Relaxed structures: R-3m CuAlO2(01-12) on Imma Zn2SnO4(010) [spinel (110)]

3 cells of CuAlO2(01-12) on 1 of Zn2SnO4(010), with [01-1-1] along [100]; the film is strained by +1.8% and +1.8% in the plane and −1.1% along its normal. The learned potential PET-MAD placed the film on the substrate, for up to three pairs of terminations. DFT then relaxed up to 6 Å on each side of the interface, with the rest of the substrate held and the rest of the film rigid, and the same atoms of each slab alone.

The interface (24 Al, 24 Cu, 112 O, 16 Sn and 32 Zn atoms), relaxed in r2SCAN+rVV10:
208
Lattice="5.9844 0 0 0 8.6596 0 0 0 56" pbc="T T F"
O 1.538 4.571 6.844
O 4.448 4.571 6.842
O 1.453 8.418 6.843
O 4.529 8.416 6.844
Zn 1.496 6.496 7.081
Zn 4.489 6.494 7.079
Zn 2.992 0.754 7.274
Zn 0.001 3.574 7.274
Sn 0 0.033 8.234
Sn 2.994 4.294 8.234
O 5.983 2.065 8.42
O 2.991 2.263 8.42
O 2.993 6.356 8.393
O 0.001 6.633 8.393
O 1.391 0.06 9.881
O 4.593 0.06 9.88
Zn 1.496 2.165 9.934
Zn 4.488 2.165 9.934
O 1.601 4.268 9.88
O 4.385 4.269 9.882
Zn 0 5.482 9.968
Zn 2.993 7.506 9.967
Sn 0 0 11.44
O 5.983 2.042 11.36
O 2.991 2.287 11.361
Sn 2.992 4.33 11.44
O 2.992 6.368 11.546
O 0 6.622 11.546
Zn 2.992 1.222 12.999
Zn 0 3.108 12.999
O 1.593 4.335 12.999
O 4.391 4.335 12.999
Zn 1.496 6.495 12.999
Zn 4.488 6.495 12.999
O 1.399 8.654 12.999
O 4.585 8.654 12.999
O 2.992 6.368 14.453
O 0 6.622 14.453
Sn 0 0 14.558
Sn 2.992 4.33 14.558
O 0 2.038 14.664
O 2.992 2.292 14.664
O 1.399 0.006 16.117
O 4.585 0.006 16.117
Zn 1.496 2.165 16.117
Zn 4.488 2.165 16.117
O 1.593 4.324 16.117
O 4.391 4.324 16.117
Zn 0 5.552 16.117
Zn 2.992 7.438 16.117
O 0 2.038 17.57
O 2.992 2.292 17.57
Sn 0 0 17.676
Sn 2.992 4.33 17.676
O 2.992 6.368 17.782
O 0 6.622 17.782
Zn 2.992 1.222 19.235
Zn 0 3.108 19.235
O 1.593 4.335 19.235
O 4.391 4.335 19.235
Zn 1.496 6.495 19.235
Zn 4.488 6.495 19.235
O 1.399 8.654 19.235
O 4.585 8.654 19.235
O 2.992 6.368 20.688
O 0 6.622 20.688
Sn 0 0 20.794
Sn 2.992 4.33 20.794
O 0 2.038 20.899
O 2.992 2.292 20.899
O 1.399 0.006 22.353
O 4.585 0.006 22.353
Zn 1.496 2.165 22.353
Zn 4.488 2.165 22.353
O 1.593 4.324 22.353
O 4.391 4.324 22.353
Zn 0 5.552 22.353
Zn 2.992 7.438 22.353
O 0 2.038 23.806
O 2.992 2.292 23.806
Sn 0 0 23.912
Sn 2.992 4.33 23.912
O 2.992 6.368 24.017
O 0 6.622 24.017
O 1.584 4.317 25.448
O 1.406 0.022 25.48
O 4.585 0.033 25.47
Zn 2.987 1.247 25.52
Zn 5.98 3.084 25.472
O 4.379 4.305 25.461
Zn 1.516 6.516 25.451
Zn 4.466 6.517 25.467
O 5.983 6.687 26.792
O 3.009 6.312 26.948
Sn 0.001 0.066 27.035
Sn 2.971 4.237 26.987
O 0.025 2.071 27.159
O 2.948 2.232 27.288
Zn 0.141 5.532 28.31
O 4.531 4.206 28.425
O 4.389 0.017 28.518
O 1.697 4.457 28.538
Zn 2.824 7.481 28.535
Zn 4.534 2.139 28.559
O 1.167 8.42 28.699
Zn 1.397 2.557 29.158
O 5.276 6.334 29.847
Sn 3.54 4.981 29.982
O 5.872 1.705 30.059
Sn 5.628 8.312 30.109
O 2.51 6.585 30.478
O 2.658 3.286 30.593
O 4.152 4.981 31.982
O 4.261 8.003 31.953
O 4.242 2.07 32.235
Al 2.981 6.497 32.313
Al 3.046 3.443 32.391
Cu 5.972 5.003 32.444
Cu 0.055 2.075 32.474
Al 3.204 0.71 32.63
Cu 0.043 7.981 32.622
O 1.807 5.016 32.844
O 1.866 2.037 32.921
O 1.902 7.958 32.867
O 3.413 6.461 34.221
O 3.38 3.572 34.292
O 3.435 0.644 34.429
Cu 5.206 3.561 34.742
Al 2.23 5.003 34.701
Cu 5.221 6.433 34.732
Al 2.225 2.134 34.778
Al 2.265 7.87 34.783
Cu 5.248 0.683 34.85
O 1.073 0.66 35.246
O 1.036 3.561 35.233
O 1.053 6.457 35.211
O 2.644 2.121 36.61
O 2.647 5.011 36.574
O 2.649 7.87 36.614
Al 1.471 0.672 37.081
Cu 4.464 2.114 37.08
Al 1.471 3.559 37.081
Cu 4.464 5 37.08
Al 1.471 6.445 37.081
Cu 4.464 7.887 37.08
O 0.3 2.126 37.586
O 0.3 5.013 37.586
O 0.3 7.899 37.586
O 1.948 0.664 38.911
O 1.948 3.551 38.911
O 1.948 6.438 38.911
Cu 3.769 0.67 39.413
Al 0.776 2.116 39.414
Cu 3.769 3.557 39.413
Al 0.776 5.002 39.414
Cu 3.769 6.444 39.413
Al 0.776 7.889 39.414
O 5.59 0.683 39.919
O 5.59 3.569 39.919
O 5.59 6.456 39.919
O 1.252 2.108 41.244
O 1.252 4.994 41.244
O 1.252 7.881 41.244
Al 0.081 0.672 41.747
Cu 3.074 2.114 41.745
Al 0.081 3.559 41.747
Cu 3.074 5 41.745
Al 0.081 6.445 41.747
Cu 3.074 7.887 41.745
O 4.895 2.126 42.252
O 4.895 5.013 42.252
O 4.895 7.899 42.252
O 0.557 0.664 43.577
O 0.557 3.551 43.577
O 0.557 6.438 43.577
Cu 2.379 0.67 44.078
Al 5.37 2.116 44.08
Cu 2.379 3.557 44.078
Al 5.37 5.002 44.08
Cu 2.379 6.444 44.078
Al 5.37 7.889 44.08
O 4.199 0.673 44.564
O 4.199 3.56 44.564
O 4.199 6.447 44.564
O 5.781 2.115 45.94
O 5.781 5.001 45.94
O 5.781 7.888 45.94
Al 4.614 0.673 46.414
Cu 1.605 2.112 46.38
Al 4.614 3.559 46.414
Cu 1.605 4.999 46.38
Al 4.614 6.446 46.414
Cu 1.605 7.885 46.38
O 3.424 2.115 46.818
O 3.424 5.002 46.818
O 3.424 7.888 46.818
O 4.946 0.671 48.341
O 4.946 3.558 48.341
O 4.946 6.445 48.341
Al 3.622 2.118 48.649
Al 3.622 5.004 48.649
Al 3.622 7.891 48.649
Cu 0.821 0.67 48.718
Cu 0.821 3.556 48.718
Cu 0.821 6.443 48.718
O 2.632 0.674 49.17
O 2.632 3.56 49.17
O 2.632 6.447 49.17

The strained slab of R-3m CuAlO2(01-12) alone (24 Al, 24 Cu and 48 O atoms), relaxed in r2SCAN+rVV10:
96
Lattice="5.9844 0 0 0 8.6596 0 0 0 30.24" pbc="T T F"
O 4.175 2.117 6.537
O 4.174 5.003 6.537
O 4.175 7.89 6.537
Cu 5.984 2.116 7.001
Cu 5.984 5.003 7.001
Cu 0 7.889 7.001
Al 3.191 0.673 7.062
Al 3.19 3.56 7.063
Al 3.19 6.447 7.063
O 1.862 2.116 7.364
O 1.862 5.003 7.364
O 1.862 7.891 7.365
O 3.389 0.673 8.883
O 3.389 3.56 8.884
O 3.389 6.447 8.883
Cu 5.206 0.674 9.331
Al 2.197 2.117 9.287
Cu 5.207 3.56 9.331
Al 2.197 5.004 9.286
Cu 5.207 6.447 9.331
Al 2.197 7.89 9.287
O 1.034 0.675 9.761
O 1.034 3.561 9.761
O 1.034 6.447 9.761
O 2.618 2.117 11.134
O 2.618 5.003 11.134
O 2.618 7.89 11.135
Al 1.447 0.675 11.62
Cu 4.44 2.117 11.618
Al 1.447 3.562 11.62
Cu 4.44 5.003 11.618
Al 1.447 6.448 11.62
Cu 4.44 7.89 11.618
O 0.276 2.129 12.124
O 0.276 5.016 12.124
O 0.276 7.902 12.124
O 1.923 0.667 13.45
O 1.923 3.554 13.45
O 1.923 6.441 13.45
Cu 3.745 0.673 13.951
Al 0.752 2.119 13.953
Cu 3.745 3.56 13.951
Al 0.752 5.005 13.953
Cu 3.745 6.447 13.951
Al 0.752 7.892 13.953
O 5.565 0.686 14.457
O 5.565 3.572 14.457
O 5.565 6.459 14.457
O 1.228 2.111 15.783
O 1.228 4.997 15.783
O 1.228 7.884 15.783
Al 0.057 0.675 16.286
Cu 3.05 2.117 16.284
Al 0.057 3.562 16.286
Cu 3.05 5.003 16.284
Al 0.057 6.448 16.286
Cu 3.05 7.89 16.284
O 4.87 2.129 16.79
O 4.87 5.016 16.79
O 4.87 7.902 16.79
O 0.533 0.667 18.116
O 0.533 3.554 18.116
O 0.533 6.441 18.116
Cu 2.354 0.673 18.617
Al 5.346 2.119 18.619
Cu 2.354 3.56 18.617
Al 5.346 5.005 18.619
Cu 2.354 6.447 18.617
Al 5.346 7.892 18.619
O 4.175 0.676 19.103
O 4.175 3.563 19.103
O 4.175 6.449 19.103
O 5.756 2.118 20.479
O 5.756 5.004 20.479
O 5.756 7.891 20.479
Cu 1.581 2.115 20.918
Cu 1.581 5.002 20.918
Cu 1.581 7.888 20.918
Al 4.59 0.676 20.953
Al 4.59 3.562 20.953
Al 4.59 6.449 20.953
O 3.4 2.118 21.357
O 3.4 5.005 21.357
O 3.4 7.891 21.357
O 4.921 0.674 22.88
O 4.921 3.561 22.88
O 4.921 6.448 22.88
Al 3.597 2.121 23.187
Al 3.597 5.007 23.187
Al 3.597 7.894 23.187
Cu 0.796 0.673 23.256
Cu 0.796 3.559 23.256
Cu 0.796 6.446 23.256
O 2.608 0.677 23.709
O 2.608 3.563 23.709
O 2.608 6.45 23.709

The interface (24 Al, 24 Cu, 112 O, 16 Sn and 32 Zn atoms), relaxed in r2SCAN+rVV10:
208
Lattice="5.9844 0 0 0 8.6596 0 0 0 56" pbc="T T F"
O 0.005 2.157 6.868
O 2.995 2.173 6.863
O 2.994 6.004 6.958
O 0.005 6.984 6.961
Sn 0.003 0.271 7.105
Sn 2.993 4.059 7.104
Zn 1.502 6.497 8.344
Zn 4.493 6.492 8.342
O 1.439 0.024 8.581
O 4.549 0.022 8.578
Zn 2.995 1.258 8.597
Zn 0.001 3.07 8.6
O 1.557 4.306 8.579
O 4.429 4.306 8.58
O 2.991 6.412 9.896
O 5.983 6.577 9.896
Sn 2.993 4.396 10.12
Sn 0 8.593 10.119
O 0 1.984 10.235
O 2.993 2.345 10.232
Zn 1.499 2.163 11.65
Zn 0.001 5.582 11.619
Zn 2.993 7.408 11.62
Zn 4.491 2.166 11.651
O 1.59 4.351 11.66
O 4.395 4.352 11.661
O 1.402 8.638 11.66
O 4.583 8.639 11.66
O 0 2.038 13.103
O 2.992 2.292 13.103
Sn 0 0 13.208
Sn 2.992 4.33 13.208
O 2.992 6.368 13.314
O 0 6.622 13.314
Zn 2.992 1.222 14.767
Zn 0 3.108 14.767
O 1.593 4.335 14.767
O 4.391 4.335 14.767
Zn 1.496 6.495 14.767
Zn 4.488 6.495 14.767
O 1.399 8.654 14.767
O 4.585 8.654 14.767
O 2.992 6.368 16.221
O 0 6.622 16.221
Sn 0 0 16.326
Sn 2.992 4.33 16.326
O 0 2.038 16.432
O 2.992 2.292 16.432
O 1.399 0.006 17.885
O 4.585 0.006 17.885
Zn 1.496 2.165 17.885
Zn 4.488 2.165 17.885
O 1.593 4.324 17.885
O 4.391 4.324 17.885
Zn 0 5.552 17.885
Zn 2.992 7.438 17.885
O 0 2.038 19.339
O 2.992 2.292 19.339
Sn 0 0 19.444
Sn 2.992 4.33 19.444
O 2.992 6.368 19.55
O 0 6.622 19.55
Zn 2.992 1.222 21.003
Zn 0 3.108 21.003
O 1.593 4.335 21.003
O 4.391 4.335 21.003
Zn 1.496 6.495 21.003
Zn 4.488 6.495 21.003
O 1.399 8.654 21.003
O 4.585 8.654 21.003
O 2.992 6.368 22.457
O 0 6.622 22.457
Sn 0 0 22.562
Sn 2.992 4.33 22.562
O 0 2.038 22.668
O 2.992 2.292 22.668
O 1.399 0.006 24.121
O 4.585 0.006 24.121
Zn 1.496 2.165 24.121
Zn 4.488 2.165 24.121
O 1.593 4.324 24.121
O 4.391 4.324 24.121
Zn 0 5.552 24.121
Zn 2.992 7.438 24.121
O 5.983 2.031 25.552
O 2.994 2.301 25.553
Sn 2.998 4.335 25.684
Sn 5.975 8.658 25.69
O 3.001 6.375 25.774
O 5.974 6.618 25.773
Zn 2.966 1.149 27.137
Zn 0.022 3.188 27.129
O 1.6 4.413 27.217
Zn 1.493 6.494 27.193
Zn 4.494 6.498 27.201
O 1.385 8.582 27.222
O 4.389 4.385 27.264
O 4.589 8.608 27.28
O 5.967 2.019 28.689
O 2.922 2.32 28.689
O 3.031 6.384 28.719
O 5.963 6.613 28.734
Sn 2.991 4.359 28.858
Sn 0.019 8.63 28.885
Zn 4.437 2.157 29.892
Zn 2.997 7.804 29.961
O 1.528 0.272 30.142
Zn 1.387 2.235 30.111
Zn 0 5.256 30.073
O 1.562 4.171 30.202
O 4.508 0.282 30.39
O 4.389 4.034 30.39
O 5.919 2.189 31.884
O 5.95 5.147 32.077
O 0.026 7.843 32.168
Al 4.916 0.641 32.316
Al 4.785 3.676 32.318
Cu 1.797 5.112 32.473
Cu 1.819 7.847 32.478
Cu 1.719 2.186 32.553
O 3.592 2.173 32.746
Al 4.938 6.515 32.659
O 3.644 7.898 32.841
O 3.624 5.12 32.878
O 5.147 0.742 34.236
O 5.143 3.614 34.224
O 5.161 6.497 34.438
Cu 0.974 0.741 34.734
Al 3.994 2.174 34.671
Cu 0.973 3.617 34.716
Al 3.969 5.04 34.75
Cu 1.001 6.498 34.822
Al 3.979 7.972 34.751
O 2.795 0.738 35.184
O 2.791 3.609 35.189
O 2.81 6.511 35.223
O 4.392 2.174 36.547
O 4.385 5.042 36.585
O 4.387 7.967 36.585
Al 3.215 0.733 37.053
Cu 0.223 2.174 37.051
Al 3.215 3.619 37.053
Cu 0.223 5.061 37.051
Al 3.215 6.506 37.053
Cu 0.223 7.947 37.051
O 2.044 2.186 37.557
O 2.044 5.073 37.557
O 2.044 7.959 37.557
O 3.691 0.725 38.882
O 3.691 3.611 38.882
O 3.691 6.498 38.882
Cu 5.512 0.731 39.384
Al 2.519 2.176 39.386
Cu 5.512 3.617 39.384
Al 2.519 5.062 39.386
Cu 5.512 6.504 39.384
Al 2.519 7.949 39.386
O 1.349 0.743 39.89
O 1.349 3.63 39.89
O 1.349 6.516 39.89
O 2.996 2.168 41.215
O 2.996 5.054 41.215
O 2.996 7.941 41.215
Al 1.825 0.733 41.718
Cu 4.817 2.174 41.717
Al 1.825 3.619 41.718
Cu 4.817 5.061 41.717
Al 1.825 6.506 41.718
Cu 4.817 7.947 41.717
O 0.654 2.186 42.223
O 0.654 5.073 42.223
O 0.654 7.959 42.223
O 2.301 0.725 43.548
O 2.301 3.611 43.548
O 2.301 6.498 43.548
Cu 4.122 0.731 44.05
Cu 4.122 3.617 44.05
Cu 4.122 6.504 44.05
Al 1.129 2.176 44.051
Al 1.129 5.062 44.051
Al 1.129 7.949 44.051
O 5.943 0.734 44.536
O 5.943 3.62 44.536
O 5.943 6.507 44.536
O 1.54 2.175 45.912
O 1.54 5.061 45.912
O 1.54 7.948 45.912
Al 0.373 0.733 46.386
Cu 3.349 2.173 46.351
Al 0.373 3.619 46.386
Cu 3.349 5.059 46.351
Al 0.373 6.506 46.386
Cu 3.349 7.946 46.351
O 5.168 2.176 46.789
O 5.168 5.062 46.789
O 5.168 7.949 46.789
O 0.705 0.732 48.313
O 0.705 3.618 48.313
O 0.705 6.505 48.313
Al 5.365 2.178 48.62
Al 5.365 5.064 48.62
Al 5.365 7.951 48.62
Cu 2.564 0.73 48.689
Cu 2.564 3.617 48.689
Cu 2.564 6.503 48.689
O 4.376 0.734 49.142
O 4.376 3.62 49.142
O 4.376 6.507 49.142
